Relaxed point defects in TiRu (Pm-3m)

Each is one defect in a periodic cell, named by the atoms that it adds and removes. Nearby atoms may have rearranged, and its site needn't be the most stable one. Unless it was free, the lattice is the bulk crystal's, which may come from another functional.

Au in place of one Ru atom (AuRu31Ti32), relaxed in r2SCAN:
64
Lattice="6.1326 -6.1326 -6.1326 6.1326 6.1326 -6.1326 6.1326 6.1326 6.1326" pbc="T T T"
Ru 7.666 1.533 -7.666
Ru 10.728 1.533 -7.662
Ti 6.134 0.008 -6.131
Ti 9.197 0.008 -6.131
Ti 6.134 3.059 -6.131
Ti 9.197 3.059 -6.131
Ti 12.267 3.065 -6.125
Ru 4.598 -4.599 -4.599
Ru 7.666 -1.532 -4.599
Ru 4.599 1.533 -4.599
Ru 7.666 1.533 -4.599
Ru 10.732 1.533 -4.599
Ru 7.666 4.598 -4.599
Ru 10.736 4.596 -4.599
Ru 13.798 4.599 -4.599
Ti 6.134 0.008 -3.068
Ti 9.197 0.008 -3.068
Ti 6.134 3.059 -3.068
Ti 9.197 3.059 -3.068
Ti 12.267 3.065 -3.074
Ti 12.273 6.134 -3.068
Ti 15.324 6.134 -3.068
Ti 6.096 -3.03 -3.03
Ti 6.096 6.096 -3.03
Ti 9.235 6.096 -3.03
Ru 4.599 -1.533 -1.533
Ru 7.666 -1.529 -1.529
Ru 1.533 1.533 -1.534
Ru 4.603 1.533 -1.537
Ru 7.666 1.533 -1.533
Ru 10.728 1.533 -1.537
Ru 4.599 4.599 -1.533
Ru 7.666 4.596 -1.529
Ru 10.732 4.599 -1.533
Ru 13.798 4.603 -1.537
Ru 7.666 7.666 -1.532
Ru 10.736 7.666 -1.529
Ti 3.103 -0.036 -0.036
Ti 6.14 0.002 0.002
Ti 9.191 0.002 0.002
Ti 3.103 3.103 -0.036
Ti 6.14 3.065 0.002
Ti 9.191 3.065 0.002
Ti 12.229 3.103 -0.036
Ti 6.134 6.134 0.008
Ti 9.197 6.134 0.008
Ti 9.197 9.197 0.008
Au 1.533 1.533 1.533
Ru 4.601 1.533 1.533
Ru 7.666 1.533 1.533
Ru 4.603 4.603 1.533
Ru 7.666 4.599 1.533
Ru 10.728 4.603 1.533
Ru 7.666 7.666 1.533
Ru 10.728 10.728 1.533
Ti 3.103 3.103 3.103
Ti 6.14 3.065 3.065
Ti 9.191 3.065 3.065
Ti 6.134 6.134 3.059
Ti 9.197 6.134 3.059
Ti 9.197 9.197 3.059
Ru 4.599 4.599 4.599
Ru 7.666 4.596 4.596
Ti 6.096 6.096 6.096
